Relaxed structures from a DFT study of P substituting for Si at the coincidence interface of C54 TiSi2(001) with Ru(0001)

They can include metastable forms and reference structures, such as a clean host or a free molecule. Learned potentials proposed many of the starting structures, and made any amorphous part.

A slab (PRu48Si55Ti28), relaxed in r2SCAN with the first 24 atoms held:
132
Lattice="9.5153 0 0 4.7153 8.2648 0 0 0 34.15" pbc="T T F"
Ru 4.803 2.753 12.722
Ru 9.56 2.753 12.722
Ru 7.16 6.886 12.722
Ru 11.917 6.886 12.722
Ru 0.071 0.02 12.765
Ru 4.828 0.02 12.765
Ru 2.451 1.391 12.802
Ru 7.209 1.391 12.802
Ru 2.429 4.152 12.765
Ru 7.186 4.152 12.765
Ru 4.808 5.523 12.802
Ru 9.566 5.523 12.802
Si 1.7 2.829 14.694
Si 6.458 2.829 14.694
Si 4.114 4.127 14.698
Si 8.872 4.127 14.698
Si 4.057 6.962 14.694
Si 8.815 6.962 14.694
Si 6.471 8.259 14.698
Si 11.229 8.259 14.698
Ti 4.128 1.396 14.869
Ti 8.885 1.396 14.869
Ti 6.485 5.529 14.869
Ti 11.243 5.529 14.869
Ru 1.663 0.003 6.504
Ru 6.421 0.003 6.504
Ru 4.032 1.383 6.506
Ru 8.79 1.383 6.506
Ru 1.649 2.764 6.504
Ru 6.407 2.764 6.504
Ru 4.021 4.136 6.504
Ru 8.778 4.136 6.504
Ru 6.39 5.515 6.506
Ru 11.147 5.515 6.506
Ru 4.007 6.897 6.504
Ru 8.765 6.897 6.504
Ru 0.073 0.011 8.525
Ru 4.831 0.011 8.525
Ru 2.445 1.387 8.524
Ru 7.203 1.387 8.524
Ru 4.816 2.761 8.523
Ru 9.574 2.761 8.523
Ru 2.431 4.144 8.525
Ru 7.188 4.144 8.525
Ru 4.803 5.519 8.525
Ru 9.561 5.519 8.524
Ru 7.174 6.893 8.523
Ru 11.931 6.893 8.523
Ru 1.664 0.004 10.619
Ru 6.421 0.004 10.62
Ru 4.026 1.385 10.639
Ru 8.784 1.385 10.639
Ru 1.639 2.765 10.62
Ru 6.396 2.765 10.62
Ru 4.021 4.136 10.619
Ru 8.779 4.136 10.619
Ru 6.384 5.517 10.639
Ru 11.142 5.517 10.639
Ru 3.996 6.897 10.62
Ru 8.754 6.897 10.62
Si 0.665 0.799 16.949
Si 5.424 0.797 16.946
Ti 5.359 3.55 16.914
Ti 10.117 3.55 16.918
Si 3.024 4.929 16.946
Si 7.781 4.93 16.948
Ti 7.716 7.682 16.918
Ti 12.474 7.683 16.914
Si 2.935 2.163 16.959
Si 7.693 2.164 16.959
Si 5.293 6.296 16.959
Si 10.051 6.295 16.959
Si 3.044 0.81 19.084
Si 7.804 0.807 19.076
Si 5.334 2.152 19.068
Si 10.092 2.15 19.079
Ti 2.99 3.546 19.085
Ti 7.75 3.545 19.089
Si 5.406 4.94 19.075
Si 10.162 4.942 19.084
Si 7.692 6.284 19.078
Si 12.449 6.285 19.067
Ti 5.349 7.677 19.088
Ti 10.105 7.678 19.084
Si 4.165 0.087 21.212
Si 8.922 0.085 21.212
Ti 1.808 1.476 21.222
Ti 6.564 1.478 21.202
Si 4.213 2.874 21.209
Si 8.97 2.869 21.223
Si 6.52 4.216 21.213
Si 11.278 4.215 21.214
Ti 4.165 5.609 21.2
Ti 8.923 5.608 21.218
Si 6.569 6.997 21.22
Si 11.329 7.003 21.206
Si 6.533 0.081 23.321
Ti 4.187 1.49 23.333
Ti 8.949 1.461 23.349
Si 6.607 2.872 23.331
Si 4.124 4.214 23.326
Ti 11.308 5.621 23.335
Si 4.212 7.001 23.329
Si 8.933 7.025 23.343
Si 1.802 0.063 23.354
Si 1.813 2.889 23.356
Si 8.914 4.196 23.354
Ti 6.548 5.596 23.352
Ti 5.367 3.529 25.442
Si 10.089 6.302 25.443
Ti 12.482 7.687 25.441
Si 0.661 0.753 25.487
Si 5.414 0.831 25.47
Si 7.71 2.113 25.494
Si 2.959 2.178 25.466
Si 7.774 4.936 25.491
Si 3.004 4.975 25.492
Si 5.273 6.225 25.477
Ti 10.107 3.529 25.558
Ti 7.725 7.664 25.559
Si 2.988 1.041 27.622
Si 5.382 2.171 27.644
Ti 2.957 3.607 27.6
Ti 7.846 3.552 27.592
Si 10.272 5.134 27.579
P 7.676 6.173 27.605
Ti 5.42 7.537 27.603
Ti 9.953 7.703 27.582
Si 7.731 0.739 27.66
Si 10.08 1.887 27.651
Si 5.423 4.608 27.742
Si 12.398 6.532 27.733

A slab (PRu48Si55Ti28), relaxed in r2SCAN with the first 24 atoms held:
132
Lattice="9.5153 0 0 4.7153 8.2648 0 0 0 34.15" pbc="T T F"
Ru 4.803 2.753 12.722
Ru 9.56 2.753 12.722
Ru 7.16 6.886 12.722
Ru 11.917 6.886 12.722
Ru 0.071 0.02 12.765
Ru 4.828 0.02 12.765
Ru 2.451 1.391 12.802
Ru 7.209 1.391 12.802
Ru 2.429 4.152 12.765
Ru 7.186 4.152 12.765
Ru 4.808 5.523 12.802
Ru 9.566 5.523 12.802
Si 1.7 2.829 14.694
Si 6.458 2.829 14.694
Si 4.114 4.127 14.698
Si 8.872 4.127 14.698
Si 4.057 6.962 14.694
Si 8.815 6.962 14.694
Si 6.471 8.259 14.698
Si 11.229 8.259 14.698
Ti 4.128 1.396 14.869
Ti 8.885 1.396 14.869
Ti 6.485 5.529 14.869
Ti 11.243 5.529 14.869
Ru 1.663 0.003 6.504
Ru 6.421 0.004 6.504
Ru 4.032 1.383 6.506
Ru 8.789 1.383 6.506
Ru 1.649 2.764 6.504
Ru 6.407 2.764 6.504
Ru 4.021 4.136 6.504
Ru 8.778 4.136 6.504
Ru 6.39 5.515 6.506
Ru 11.147 5.515 6.506
Ru 4.007 6.897 6.504
Ru 8.765 6.897 6.504
Ru 0.073 0.011 8.525
Ru 4.831 0.011 8.525
Ru 2.446 1.387 8.525
Ru 7.203 1.387 8.524
Ru 4.816 2.761 8.523
Ru 9.574 2.761 8.523
Ru 2.431 4.144 8.525
Ru 7.188 4.144 8.525
Ru 4.803 5.519 8.525
Ru 9.561 5.519 8.525
Ru 7.174 6.894 8.523
Ru 11.931 6.894 8.523
Ru 1.664 0.004 10.619
Ru 6.421 0.004 10.62
Ru 4.026 1.385 10.639
Ru 8.784 1.385 10.639
Ru 1.639 2.765 10.62
Ru 6.396 2.765 10.62
Ru 4.021 4.136 10.62
Ru 8.779 4.136 10.619
Ru 6.384 5.517 10.639
Ru 11.141 5.517 10.639
Ru 3.996 6.897 10.62
Ru 8.754 6.897 10.62
Si 0.666 0.8 16.946
Si 5.424 0.797 16.946
Ti 5.359 3.551 16.914
Ti 10.116 3.552 16.917
Si 3.024 4.929 16.946
Si 7.782 4.931 16.948
Ti 7.717 7.682 16.918
Ti 12.475 7.683 16.914
Si 2.936 2.164 16.958
Si 7.693 2.167 16.956
Si 5.293 6.296 16.958
Si 10.051 6.296 16.959
Si 3.047 0.809 19.082
Si 7.8 0.811 19.074
Si 5.335 2.151 19.067
Si 10.09 2.154 19.073
Ti 2.989 3.546 19.086
Ti 7.747 3.547 19.088
Si 5.404 4.942 19.075
Si 10.161 4.944 19.085
Si 7.693 6.282 19.079
Si 12.45 6.286 19.068
Ti 5.351 7.678 19.082
Ti 10.106 7.678 19.086
Si 4.165 0.085 21.213
Si 8.924 0.097 21.189
Ti 1.809 1.481 21.212
Ti 6.563 1.482 21.207
Si 4.217 2.871 21.204
Si 8.969 2.868 21.213
Si 6.518 4.219 21.217
Si 11.278 4.218 21.217
Ti 4.166 5.609 21.202
Ti 8.924 5.609 21.224
Si 6.57 7.001 21.218
Si 11.33 7.002 21.209
Si 1.805 0.086 23.329
Si 6.514 0.08 23.325
Ti 4.184 1.49 23.333
Ti 8.942 1.459 23.331
Si 6.593 2.88 23.347
Si 4.103 4.184 23.318
Si 8.934 4.185 23.349
Ti 11.314 5.623 23.345
Si 4.2 7.018 23.301
Si 1.825 2.886 23.36
Ti 6.537 5.601 23.368
Si 8.921 7.019 23.353
P 5.282 6.235 25.378
Ti 12.494 7.66 25.421
Si 0.67 0.808 25.461
Si 5.399 0.836 25.461
Si 7.709 2.089 25.474
Si 2.967 2.172 25.497
Ti 5.363 3.59 25.481
Si 7.828 4.853 25.474
Si 2.998 4.957 25.497
Si 10.074 6.313 25.46
Ti 7.674 7.632 25.543
Ti 10.124 3.5 25.564
Ti 5.328 7.441 27.445
Si 7.755 0.684 27.637
Si 3.004 0.997 27.635
Si 5.407 2.152 27.646
Ti 7.911 3.416 27.605
Ti 3.032 3.646 27.615
Si 10.143 5.141 27.594
Si 7.674 6.003 27.604
Ti 9.998 7.738 27.582
Si 10.102 1.807 27.67
Si 12.304 6.474 27.716
Si 5.57 4.509 27.945

A slab (PRu48Si55Ti28), relaxed in r2SCAN with the first 24 atoms held:
132
Lattice="9.5153 0 0 4.7153 8.2648 0 0 0 34.15" pbc="T T F"
Ru 4.803 2.753 12.722
Ru 9.56 2.753 12.722
Ru 7.16 6.886 12.722
Ru 11.917 6.886 12.722
Ru 0.071 0.02 12.765
Ru 4.828 0.02 12.765
Ru 2.451 1.391 12.802
Ru 7.209 1.391 12.802
Ru 2.429 4.152 12.765
Ru 7.186 4.152 12.765
Ru 4.808 5.523 12.802
Ru 9.566 5.523 12.802
Si 1.7 2.829 14.694
Si 6.458 2.829 14.694
Si 4.114 4.127 14.698
Si 8.872 4.127 14.698
Si 4.057 6.962 14.694
Si 8.815 6.962 14.694
Si 6.471 8.259 14.698
Si 11.229 8.259 14.698
Ti 4.128 1.396 14.869
Ti 8.885 1.396 14.869
Ti 6.485 5.529 14.869
Ti 11.243 5.529 14.869
Ru 1.663 0.003 6.504
Ru 6.421 0.004 6.504
Ru 4.032 1.383 6.506
Ru 8.79 1.383 6.506
Ru 1.649 2.764 6.504
Ru 6.407 2.764 6.504
Ru 4.021 4.136 6.504
Ru 8.778 4.136 6.504
Ru 6.39 5.515 6.506
Ru 11.147 5.515 6.506
Ru 4.007 6.897 6.504
Ru 8.765 6.897 6.504
Ru 0.073 0.011 8.525
Ru 4.831 0.011 8.525
Ru 2.445 1.387 8.524
Ru 7.203 1.387 8.524
Ru 4.816 2.761 8.523
Ru 9.574 2.761 8.523
Ru 2.431 4.144 8.525
Ru 7.188 4.144 8.525
Ru 4.803 5.519 8.525
Ru 9.561 5.519 8.524
Ru 7.174 6.894 8.523
Ru 11.931 6.894 8.523
Ru 1.664 0.004 10.62
Ru 6.421 0.004 10.619
Ru 4.026 1.385 10.639
Ru 8.784 1.385 10.639
Ru 1.639 2.765 10.62
Ru 6.397 2.765 10.62
Ru 4.021 4.136 10.62
Ru 8.779 4.136 10.619
Ru 6.384 5.517 10.639
Ru 11.141 5.517 10.639
Ru 3.996 6.897 10.62
Ru 8.754 6.897 10.62
Si 0.668 0.802 16.947
Si 5.425 0.801 16.946
Ti 5.361 3.555 16.912
Ti 10.119 3.554 16.919
Si 3.026 4.933 16.946
Si 7.783 4.935 16.948
Ti 7.718 7.687 16.918
Ti 12.476 7.687 16.913
Si 2.938 2.168 16.959
Si 7.695 2.168 16.957
Si 5.295 6.301 16.958
Si 10.052 6.299 16.959
Si 3.045 0.817 19.082
Si 7.811 0.812 19.073
Si 5.336 2.16 19.062
Si 10.098 2.155 19.077
Ti 2.99 3.554 19.087
Ti 7.752 3.55 19.086
Si 5.406 4.946 19.073
Si 10.163 4.947 19.087
Si 7.695 6.29 19.078
Si 12.451 6.29 19.068
Ti 5.353 7.682 19.087
Ti 10.109 7.683 19.086
Si 4.168 0.1 21.204
Si 8.923 0.087 21.21
Ti 1.812 1.486 21.227
Ti 6.569 1.486 21.191
Si 4.217 2.879 21.202
Si 8.977 2.873 21.211
Si 6.525 4.227 21.207
Si 11.284 4.235 21.226
Ti 4.172 5.621 21.2
Ti 8.927 5.618 21.22
Si 6.575 7.01 21.22
Si 11.337 7.008 21.215
Si 6.527 0.109 23.306
Ti 4.187 1.5 23.328
Ti 8.955 1.47 23.339
Si 6.616 2.877 23.319
Si 4.134 4.217 23.313
Si 8.895 4.181 23.337
Ti 6.556 5.607 23.345
Si 4.212 7.013 23.331
Si 8.934 7.049 23.335
Si 1.802 0.069 23.366
Si 1.813 2.9 23.354
Ti 11.289 5.64 23.384
Ti 5.37 3.548 25.432
Ti 12.427 7.647 25.431
Si 0.64 0.76 25.48
Si 5.428 0.923 25.472
Si 7.726 2.102 25.485
Si 2.965 2.195 25.464
Ti 10.128 3.587 25.531
Si 7.761 4.891 25.482
Si 3.088 4.958 25.485
Si 5.32 6.249 25.488
P 10.047 6.285 25.467
Ti 7.765 7.654 25.558
Ti 10.064 7.731 27.493
Si 3.024 1.025 27.596
Si 10.133 1.973 27.614
Ti 7.83 3.448 27.609
Ti 2.907 3.629 27.61
Si 10.14 5.144 27.622
Ti 5.451 7.601 27.612
Si 7.883 0.62 27.664
Si 5.292 2.32 27.689
Si 5.419 4.803 27.657
Si 7.724 6.037 27.654
Si 12.477 6.401 27.673
